Relaxed structures from a DFT study of Hf(NMe2)4 adsorbed on Si0.5Ge0.5(100)-(2×1), with one Cl on each dimer atom

They can include metastable forms and reference structures, such as a clean host or a free molecule. Learned potentials proposed many of the starting structures, and made any amorphous part.

A slab (C8Cl8Ge28H40HfN4Si28), relaxed in r2SCAN+rVV10 with the first 32 atoms held:
117
Lattice="11.0667 0 0 0 11.0667 0 0 0 35" pbc="T T F"
H 3.596 0.844 5.008
H 9.13 0.837 5.006
H 4.705 1.918 5.013
H 10.255 1.961 5.027
H 0.814 3.579 5.035
H 6.37 3.603 5.013
H 1.926 4.693 5.019
H 7.489 4.716 5.039
H 9.122 6.337 5.039
H 3.593 6.367 5
H 4.722 7.495 5.027
H 10.248 7.492 5.04
H 0.82 9.111 5.042
H 6.348 9.117 5.04
H 1.931 10.231 5.012
H 7.464 10.232 5.009
Ge 2.767 0 5.954
Ge 8.3 0 5.954
Si 0 2.767 5.954
Ge 5.533 2.767 5.954
Ge 2.767 5.533 5.954
Si 8.3 5.533 5.954
Si 0 8.3 5.954
Si 5.533 8.3 5.954
Si 1.383 1.383 7.337
Ge 6.917 1.383 7.337
Si 4.15 4.15 7.337
Ge 9.683 4.15 7.337
Si 1.383 6.917 7.337
Si 6.917 6.917 7.337
Ge 4.15 9.683 7.337
Ge 9.683 9.683 7.337
Ge 0.004 0.039 8.748
Si 2.727 2.809 8.666
Si 0.052 5.516 8.704
Ge 5.53 5.536 8.716
Ge 2.767 8.266 8.734
Si 8.257 8.3 8.679
Si 5.538 11.052 8.721
Ge 8.32 2.75 8.775
Ge 4.109 1.403 10.003
Ge 9.653 6.896 9.988
Si 1.415 9.696 10.037
Si 1.401 4.146 10.13
Si 6.916 4.164 10.061
Si 9.713 1.402 10.187
Ge 4.169 6.912 10.232
Ge 6.88 9.633 10.156
Ge 0.019 8.312 11.342
Ge 5.512 2.808 11.405
Si 8.258 5.538 11.365
Si 2.77 11.044 11.367
Si 0.047 2.776 11.511
Ge 8.314 11.057 11.551
Ge 2.777 5.482 11.664
Si 5.538 8.268 11.68
Si 1.423 1.312 12.775
Ge 9.649 4.205 12.783
Si 9.772 9.651 12.8
Ge 6.839 1.408 12.875
Si 6.965 6.777 12.916
Ge 1.323 6.986 12.947
Si 4.087 9.752 12.864
Ge 4.293 4.132 13.088
Si 10.528 6.025 14.05
Ge 8.838 7.81 13.982
Si 0.42 10.657 14.018
Si 5.021 0.443 14.091
Ge 3.247 2.16 14.09
Ge 7.778 3.302 14.058
Ge 2.178 8.968 14.112
Si 6.018 5.201 14.469
Cl 4.612 6.902 15.266
Cl 8.674 2.332 15.831
H 5.863 2.847 15.875
H 8.373 5.134 15.911
Cl 10.979 0.026 15.951
Cl 10.909 5.428 15.983
Cl 8.307 8.522 15.969
Cl 5.502 10.985 16.024
Cl 2.495 2.499 16.118
N 6.271 4.922 16.307
Cl 2.408 8.861 16.281
C 5.75 3.581 16.679
C 7.66 5.195 16.733
H 2.51 5.603 16.744
H 4.684 3.651 16.907
H 7.749 6.226 17.108
H 6.282 3.203 17.548
H 7.979 4.494 17.498
C 2.274 5.837 17.783
H 1.466 6.577 17.776
Hf 5.34 6.35 17.883
H 1.887 4.92 18.255
N 3.428 6.348 18.474
N 6.159 8.079 18.558
H 4.237 8.969 18.596
H 5.583 10.106 18.608
H 8.233 7.675 18.662
H 7.81 9.383 18.659
C 7.495 8.394 19.018
C 5.244 9.133 18.982
H 4.112 3.991 19.378
N 5.932 5.053 19.352
H 5.539 3.004 19.734
H 7.86 5.84 19.687
C 3.107 6.741 19.833
H 2.404 7.585 19.846
C 5.084 3.998 19.873
H 7.738 4.088 19.902
C 7.205 5.044 20.04
H 7.543 8.413 20.118
H 5.19 9.205 20.079
H 2.64 5.91 20.381
H 4.005 7.036 20.38
H 4.916 4.121 20.954
H 7.074 5.181 21.123

A slab (C8Cl8Ge28H40HfN4Si28), relaxed in r2SCAN+rVV10 with the first 32 atoms held:
117
Lattice="11.0667 0 0 0 11.0667 0 0 0 35" pbc="T T F"
H 3.596 0.844 5.008
H 9.13 0.837 5.006
H 4.705 1.918 5.013
H 10.255 1.961 5.027
H 0.814 3.579 5.035
H 6.37 3.603 5.013
H 1.926 4.693 5.019
H 7.489 4.716 5.039
H 9.122 6.337 5.039
H 3.593 6.367 5
H 4.722 7.495 5.027
H 10.248 7.492 5.04
H 0.82 9.111 5.042
H 6.348 9.117 5.04
H 1.931 10.231 5.012
H 7.464 10.232 5.009
Ge 2.767 0 5.954
Ge 8.3 0 5.954
Si 0 2.767 5.954
Ge 5.533 2.767 5.954
Ge 2.767 5.533 5.954
Si 8.3 5.533 5.954
Si 0 8.3 5.954
Si 5.533 8.3 5.954
Si 1.383 1.383 7.337
Ge 6.917 1.383 7.337
Si 4.15 4.15 7.337
Ge 9.683 4.15 7.337
Si 1.383 6.917 7.337
Si 6.917 6.917 7.337
Ge 4.15 9.683 7.337
Ge 9.683 9.683 7.337
Si 2.724 2.804 8.667
Si 0.047 5.514 8.697
Ge 5.537 5.533 8.716
Ge 2.753 8.28 8.736
Si 8.258 8.3 8.682
Si 5.547 11.047 8.709
Ge 0.001 0.044 8.755
Ge 8.331 2.743 8.78
Ge 4.114 1.383 9.984
Ge 9.659 6.897 9.988
Si 1.366 4.126 10.12
Si 6.937 4.165 10.061
Si 1.397 9.702 10.058
Si 9.715 1.399 10.215
Ge 4.165 6.921 10.208
Ge 6.905 9.664 10.156
Ge 5.535 2.778 11.365
Si 8.28 5.539 11.377
Ge 11.048 8.325 11.365
Si 2.77 11.056 11.371
Si 0.034 2.766 11.564
Ge 2.73 5.491 11.588
Si 5.541 8.303 11.63
Ge 8.339 11.058 11.613
Si 1.437 1.298 12.819
Si 4.103 9.765 12.84
Ge 6.832 1.417 12.917
Ge 4.219 4.1 12.937
Ge 9.653 4.225 12.864
Si 6.974 6.846 12.851
Ge 1.293 6.964 12.908
Si 9.768 9.626 12.903
Si 5.016 0.442 14.114
Ge 3.273 2.179 14.111
Ge 7.759 3.319 14.133
Si 6.04 5.097 14.128
Si 10.555 6.033 14.142
Ge 8.812 7.775 14.108
Ge 2.244 8.878 14.083
Si 0.484 10.611 14.068
Cl 0.007 0.086 15.987
Cl 5.556 5.646 16.043
Cl 5.506 10.979 16.03
Cl 0.001 5.507 16.053
Cl 8.261 8.289 16.142
Cl 2.736 8.393 16.136
Cl 2.741 2.671 16.151
Cl 8.262 2.792 16.172
H 8.491 10.899 17.453
H 8.298 5.409 17.63
H 5.552 8.362 18.039
H 10.365 9.177 18.125
H 9.427 6.52 18.406
H 4.376 9.598 18.504
C 8.215 10.873 18.516
H 7.143 0 18.589
C 8.662 5.766 18.605
H 6.166 4.874 18.787
H 4.032 7.885 18.811
C 4.83 8.646 18.817
H 8.742 0.639 19.008
H 9.15 4.911 19.099
C 9.963 9.331 19.137
N 8.539 9.608 19.133
N 7.594 6.312 19.409
H 10.533 10.149 19.604
C 6.586 5.314 19.703
H 10.18 8.422 19.715
Hf 7.426 8.222 20.126
N 5.471 8.753 20.112
H 6.997 4.484 20.298
H 5.757 5.752 20.269
H 4.087 10.115 20.942
H 3.722 8.412 21.249
C 4.545 9.137 21.151
H 8.706 10.225 22.032
N 8.011 8.243 22.073
H 5.059 9.199 22.111
H 7.457 6.253 22.456
C 8.629 9.38 22.722
C 7.919 7.105 22.962
H 9.644 9.144 23.078
H 8.909 6.782 23.317
H 8.049 9.711 23.597
H 7.314 7.336 23.852

A slab (C8Cl8Ge28H40HfN4Si28), relaxed in r2SCAN+rVV10 with the first 32 atoms held:
117
Lattice="11.0667 0 0 0 11.0667 0 0 0 35" pbc="T T F"
H 3.596 0.844 5.008
H 9.13 0.837 5.006
H 4.705 1.918 5.013
H 10.255 1.961 5.027
H 0.814 3.579 5.035
H 6.37 3.603 5.013
H 1.926 4.693 5.019
H 7.489 4.716 5.039
H 9.122 6.337 5.039
H 3.593 6.367 5
H 4.722 7.495 5.027
H 10.248 7.492 5.04
H 0.82 9.111 5.042
H 6.348 9.117 5.04
H 1.931 10.231 5.012
H 7.464 10.232 5.009
Ge 2.767 0 5.954
Ge 8.3 0 5.954
Si 0 2.767 5.954
Ge 5.533 2.767 5.954
Ge 2.767 5.533 5.954
Si 8.3 5.533 5.954
Si 0 8.3 5.954
Si 5.533 8.3 5.954
Si 1.383 1.383 7.337
Ge 6.917 1.383 7.337
Si 4.15 4.15 7.337
Ge 9.683 4.15 7.337
Si 1.383 6.917 7.337
Si 6.917 6.917 7.337
Ge 4.15 9.683 7.337
Ge 9.683 9.683 7.337
Si 2.725 2.804 8.668
Si 0.046 5.514 8.696
Ge 5.537 5.532 8.716
Ge 2.752 8.281 8.736
Si 8.258 8.302 8.681
Si 5.546 11.048 8.708
Ge 0.001 0.044 8.756
Ge 8.331 2.743 8.78
Ge 4.117 1.383 9.986
Ge 9.658 6.897 9.985
Si 1.364 4.126 10.118
Si 6.937 4.163 10.063
Si 1.399 9.703 10.058
Si 9.715 1.4 10.217
Ge 4.164 6.921 10.207
Ge 6.905 9.668 10.156
Ge 5.539 2.773 11.371
Si 8.28 5.542 11.374
Ge 11.049 8.325 11.361
Si 2.77 11.058 11.371
Si 0.034 2.767 11.566
Ge 2.728 5.489 11.585
Si 5.539 8.307 11.625
Ge 8.337 11.063 11.616
Si 1.438 1.3 12.821
Si 6.971 6.851 12.844
Si 4.104 9.767 12.839
Ge 6.836 1.418 12.935
Ge 4.216 4.097 12.933
Ge 9.651 4.23 12.863
Ge 1.292 6.963 12.905
Si 9.771 9.629 12.896
Si 5.017 0.436 14.125
Ge 3.275 2.178 14.117
Ge 7.753 3.34 14.138
Si 6.029 5.106 14.117
Si 10.552 6.037 14.141
Ge 8.812 7.782 14.096
Ge 2.244 8.877 14.077
Si 0.486 10.609 14.066
Cl 0.008 0.076 15.986
Cl 5.528 5.66 16.026
Cl 5.505 10.954 16.038
Cl 11.053 5.518 16.057
Cl 8.252 8.312 16.122
Cl 2.729 8.394 16.131
Cl 2.738 2.676 16.153
Cl 8.251 2.895 16.197
H 8.374 0.203 17.446
H 8.468 5.846 17.662
H 5.588 8.353 18.023
H 10.34 7.548 18.275
H 9.438 10.143 18.291
C 8.713 10.947 18.442
H 6.287 0.935 18.562
H 4.368 7.194 18.566
C 8.165 5.917 18.715
H 4.056 8.938 18.685
H 7.087 5.751 18.766
C 4.833 8.165 18.798
H 9.243 0.734 18.895
H 8.66 5.092 19.251
N 8.503 7.197 19.291
C 9.93 7.454 19.291
N 7.611 10.502 19.262
C 6.663 0.504 19.502
H 10.486 6.656 19.805
H 10.157 8.39 19.822
H 5.798 0.139 20.065
H 7.115 1.33 20.073
N 5.425 8.179 20.121
Hf 7.393 8.663 20.149
H 3.982 6.942 21.042
H 3.645 8.675 21.148
C 4.454 7.928 21.16
H 4.933 7.96 22.139
N 7.938 8.798 22.102
H 8.836 6.908 22.25
H 7.166 10.744 22.295
C 8.656 7.795 22.86
C 7.704 9.995 22.883
H 9.63 8.17 23.211
H 8.645 10.454 23.22
H 8.091 7.482 23.751
H 7.104 9.781 23.78

A slab (C8Cl8Ge28H40HfN4Si28), relaxed in r2SCAN+rVV10 with the first 32 atoms held:
117
Lattice="11.0667 0 0 0 11.0667 0 0 0 35" pbc="T T F"
H 3.596 0.844 5.008
H 9.13 0.837 5.006
H 4.705 1.918 5.013
H 10.255 1.961 5.027
H 0.814 3.579 5.035
H 6.37 3.603 5.013
H 1.926 4.693 5.019
H 7.489 4.716 5.039
H 9.122 6.337 5.039
H 3.593 6.367 5
H 4.722 7.495 5.027
H 10.248 7.492 5.04
H 0.82 9.111 5.042
H 6.348 9.117 5.04
H 1.931 10.231 5.012
H 7.464 10.232 5.009
Ge 2.767 0 5.954
Ge 8.3 0 5.954
Si 0 2.767 5.954
Ge 5.533 2.767 5.954
Ge 2.767 5.533 5.954
Si 8.3 5.533 5.954
Si 0 8.3 5.954
Si 5.533 8.3 5.954
Si 1.383 1.383 7.337
Ge 6.917 1.383 7.337
Si 4.15 4.15 7.337
Ge 9.683 4.15 7.337
Si 1.383 6.917 7.337
Si 6.917 6.917 7.337
Ge 4.15 9.683 7.337
Ge 9.683 9.683 7.337
Si 2.726 2.804 8.667
Si 0.048 5.513 8.696
Ge 5.538 5.531 8.718
Ge 2.754 8.278 8.734
Si 8.258 8.302 8.68
Si 5.545 11.049 8.71
Ge 0.001 0.044 8.755
Ge 8.329 2.744 8.78
Ge 4.116 1.385 9.989
Ge 9.658 6.897 9.983
Si 1.369 4.126 10.118
Si 6.936 4.162 10.066
Si 1.401 9.701 10.054
Si 9.712 1.4 10.214
Ge 4.165 6.921 10.209
Ge 6.903 9.664 10.155
Ge 5.536 2.775 11.378
Si 8.281 5.542 11.373
Ge 11.053 8.322 11.356
Si 2.769 11.053 11.369
Si 0.036 2.765 11.558
Ge 2.733 5.489 11.59
Si 5.538 8.306 11.63
Ge 8.334 11.06 11.612
Si 1.433 1.293 12.813
Si 6.97 6.844 12.848
Si 4.103 9.769 12.844
Ge 6.832 1.411 12.936
Ge 4.22 4.102 12.948
Ge 9.659 4.229 12.853
Ge 1.295 6.965 12.905
Si 9.773 9.627 12.886
Si 5.009 0.442 14.134
Ge 3.259 2.179 14.107
Ge 7.771 3.325 14.123
Si 6.049 5.092 14.134
Si 10.555 6.036 14.138
Ge 8.818 7.778 14.079
Ge 2.243 8.88 14.08
Si 0.477 10.607 14.07
Cl 11.039 0.056 15.988
Cl 2.629 2.677 16.116
Cl 11.033 5.546 16.066
Cl 5.633 5.6 16.074
Cl 8.263 8.323 16.099
Cl 2.747 8.383 16.126
Cl 5.484 10.972 16.053
Cl 8.311 2.873 16.17
H 5.54 2.623 17.504
H 5.311 8.113 17.553
H 8.3 5.438 18.09
H 3.42 6.39 18.127
H 4.399 3.738 18.258
C 5.131 2.956 18.471
H 9.441 6.696 18.578
C 5.598 8.023 18.611
H 6.676 8.183 18.681
H 7.593 1.989 18.767
H 4.591 2.099 18.904
H 9.795 4.99 18.922
C 8.99 5.742 18.889
C 3.82 6.49 19.148
H 5.096 8.842 19.15
N 5.249 6.735 19.164
N 6.166 3.444 19.35
H 3.263 7.298 19.644
C 7.13 2.412 19.671
H 3.578 5.56 19.682
Hf 6.345 5.322 20.139
H 6.666 1.576 20.217
N 8.3 5.859 20.159
H 7.935 2.812 20.296
H 9.635 7.253 21.017
C 9.185 6.271 21.223
H 10.015 5.56 21.36
N 5.727 5.292 22.075
H 5.154 7.312 22.08
H 8.639 6.338 22.165
H 6.152 3.262 22.408
C 5.165 6.446 22.746
C 5.735 4.125 22.932
H 4.132 6.263 23.077
H 4.721 3.855 23.264
H 5.747 6.717 23.64
H 6.339 4.294 23.837

A slab (C8Cl8Ge28H40HfN4Si28), relaxed in r2SCAN+rVV10 with the first 32 atoms held:
117
Lattice="11.0667 0 0 0 11.0667 0 0 0 35" pbc="T T F"
H 3.596 0.844 5.008
H 9.13 0.837 5.006
H 4.705 1.918 5.013
H 10.255 1.961 5.027
H 0.814 3.579 5.035
H 6.37 3.603 5.013
H 1.926 4.693 5.019
H 7.489 4.716 5.039
H 9.122 6.337 5.039
H 3.593 6.367 5
H 4.722 7.495 5.027
H 10.248 7.492 5.04
H 0.82 9.111 5.042
H 6.348 9.117 5.04
H 1.931 10.231 5.012
H 7.464 10.232 5.009
Ge 2.767 0 5.954
Ge 8.3 0 5.954
Si 0 2.767 5.954
Ge 5.533 2.767 5.954
Ge 2.767 5.533 5.954
Si 8.3 5.533 5.954
Si 0 8.3 5.954
Si 5.533 8.3 5.954
Si 1.383 1.383 7.337
Ge 6.917 1.383 7.337
Si 4.15 4.15 7.337
Ge 9.683 4.15 7.337
Si 1.383 6.917 7.337
Si 6.917 6.917 7.337
Ge 4.15 9.683 7.337
Ge 9.683 9.683 7.337
Ge 11.059 0.049 8.748
Si 2.731 2.806 8.673
Si 0.042 5.517 8.697
Ge 5.544 5.524 8.721
Ge 2.77 8.264 8.729
Si 8.251 8.31 8.686
Si 5.542 11.049 8.708
Ge 8.32 2.755 8.783
Ge 4.128 1.388 9.997
Ge 9.64 6.891 9.985
Si 1.408 9.697 10.012
Si 1.373 4.14 10.117
Si 6.934 4.166 10.093
Si 9.7 1.407 10.207
Ge 4.182 6.91 10.218
Ge 6.884 9.668 10.167
Ge 0.006 8.319 11.31
Si 2.758 11.043 11.336
Ge 5.553 2.757 11.416
Si 8.262 5.564 11.412
Si 0.024 2.783 11.531
Ge 8.303 0.02 11.612
Ge 2.764 5.472 11.607
Si 5.542 8.292 11.66
Si 1.417 1.296 12.747
Ge 9.655 4.231 12.848
Si 9.761 9.62 12.799
Si 4.082 9.773 12.827
Si 6.94 6.825 12.943
Ge 1.323 6.99 12.882
Ge 6.845 1.433 13.023
Ge 4.234 4.058 12.987
Ge 8.884 7.782 14.044
Si 0.403 10.654 13.987
Ge 3.205 2.12 14.122
Si 10.601 6.035 14.09
Ge 2.174 8.963 14.068
Si 4.997 0.402 14.153
Ge 7.803 3.38 14.215
Si 5.986 5.086 14.289
H 3.384 6.159 14.836
H 5.188 7.811 15.08
H 3.481 4.62 15.746
C 3.779 5.663 15.734
N 5.262 5.795 15.803
Cl 10.867 0.109 15.87
C 5.564 7.236 15.937
Cl 2.195 2.5 16.015
Cl 0.103 5.625 16.022
Cl 5.537 10.625 15.954
Cl 8.769 2.994 16.13
H 6.629 7.394 16.058
Cl 8.754 8.439 16.123
Cl 5.473 2.858 16.232
Cl 2.433 8.744 16.226
H 3.335 6.159 16.592
H 5.056 7.632 16.817
H 6.843 1.458 17.929
Hf 5.82 4.651 17.981
H 9.207 6.5 18.196
H 8.798 4.789 18.379
N 7.153 6.1 18.513
H 7.381 8.21 18.481
H 2.317 6.198 18.643
H 3.837 7.089 18.574
C 8.559 5.794 18.73
N 4.046 5.008 18.883
C 6.945 1.769 18.965
C 6.846 7.419 19.026
H 5.779 7.64 18.965
N 6.553 3.149 19.136
H 2.32 3.802 19.054
C 3.332 6.253 19.064
H 7.993 1.616 19.266
H 3.849 2.97 19.38
C 3.316 3.912 19.507
H 6.332 1.1 19.589
H 8.812 5.853 19.799
H 3.23 6.508 20.129
H 7.133 7.504 20.085
C 6.717 3.549 20.527
H 3.175 4.09 20.582
H 6.427 4.593 20.68
H 7.76 3.441 20.856
H 6.095 2.931 21.192

A slab (C8Cl8Ge28H40HfN4Si28), relaxed in r2SCAN+rVV10 with the first 32 atoms held:
117
Lattice="11.0667 0 0 0 11.0667 0 0 0 35" pbc="T T F"
H 3.596 0.844 5.008
H 9.13 0.837 5.006
H 4.705 1.918 5.013
H 10.255 1.961 5.027
H 0.814 3.579 5.035
H 6.37 3.603 5.013
H 1.926 4.693 5.019
H 7.489 4.716 5.039
H 9.122 6.337 5.039
H 3.593 6.367 5
H 4.722 7.495 5.027
H 10.248 7.492 5.04
H 0.82 9.111 5.042
H 6.348 9.117 5.04
H 1.931 10.231 5.012
H 7.464 10.232 5.009
Ge 2.767 0 5.954
Ge 8.3 0 5.954
Si 0 2.767 5.954
Ge 5.533 2.767 5.954
Ge 2.767 5.533 5.954
Si 8.3 5.533 5.954
Si 0 8.3 5.954
Si 5.533 8.3 5.954
Si 1.383 1.383 7.337
Ge 6.917 1.383 7.337
Si 4.15 4.15 7.337
Ge 9.683 4.15 7.337
Si 1.383 6.917 7.337
Si 6.917 6.917 7.337
Ge 4.15 9.683 7.337
Ge 9.683 9.683 7.337
Ge 11.059 0.049 8.748
Si 2.731 2.805 8.671
Si 0.042 5.517 8.698
Ge 5.545 5.523 8.72
Ge 2.77 8.263 8.729
Si 8.252 8.309 8.685
Si 5.543 11.047 8.709
Ge 8.321 2.754 8.784
Ge 4.128 1.387 9.994
Ge 9.639 6.89 9.986
Si 1.407 9.697 10.012
Si 1.374 4.138 10.116
Si 6.935 4.167 10.094
Si 9.701 1.405 10.208
Ge 4.184 6.908 10.218
Ge 6.886 9.665 10.168
Ge 0.004 8.32 11.31
Si 2.759 11.043 11.334
Ge 5.553 2.755 11.411
Si 8.263 5.563 11.415
Si 0.025 2.782 11.533
Ge 8.305 0.017 11.613
Ge 2.767 5.468 11.605
Si 5.547 8.286 11.661
Si 1.416 1.294 12.748
Si 9.761 9.619 12.806
Si 4.087 9.77 12.819
Ge 9.654 4.229 12.85
Ge 1.325 6.988 12.875
Ge 6.845 1.434 13.015
Ge 4.237 4.054 12.986
Si 6.939 6.816 12.952
Si 0.412 10.646 13.989
Si 5.002 0.396 14.147
Ge 3.211 2.114 14.115
Si 10.606 6.034 14.088
Ge 8.884 7.78 14.053
Ge 2.182 8.958 14.058
Ge 7.813 3.364 14.225
Si 5.986 5.072 14.303
H 3.341 6.117 14.861
H 5.108 7.797 15.066
H 3.469 4.601 15.784
C 3.765 5.648 15.759
N 5.244 5.792 15.802
Cl 10.913 0.071 15.89
C 5.526 7.24 15.915
Cl 5.541 10.616 15.945
Cl 2.198 2.499 16.011
Cl 0.145 5.624 16.012
H 6.593 7.428 15.966
Cl 8.823 2.883 16.087
Cl 8.742 8.458 16.13
Cl 5.509 2.84 16.217
Cl 2.449 8.744 16.215
H 3.339 6.169 16.614
H 5.054 7.62 16.819
H 7.564 6.338 17.504
H 8.997 5.335 17.704
H 4.272 1.517 18.029
Hf 5.428 4.597 18.041
C 8.118 5.728 18.226
H 2.57 7.081 18.586
H 2.616 5.312 18.716
N 7.287 4.664 18.75
N 4.505 6.239 18.853
H 8.464 6.411 19.016
H 4.695 8.347 18.981
C 4.136 1.838 19.058
C 3.072 6.237 19.083
H 8.858 3.338 19.197
H 6.192 7.435 19.243
H 3.072 1.73 19.312
N 4.58 3.206 19.251
C 5.115 7.425 19.416
H 4.696 1.152 19.71
C 7.994 3.815 19.681
H 7.334 3.031 20.051
H 2.842 6.31 20.156
H 8.372 4.39 20.538
H 4.949 7.484 20.503
C 4.371 3.585 20.644
H 4.716 4.602 20.835
H 3.309 3.525 20.921
H 4.92 2.91 21.315
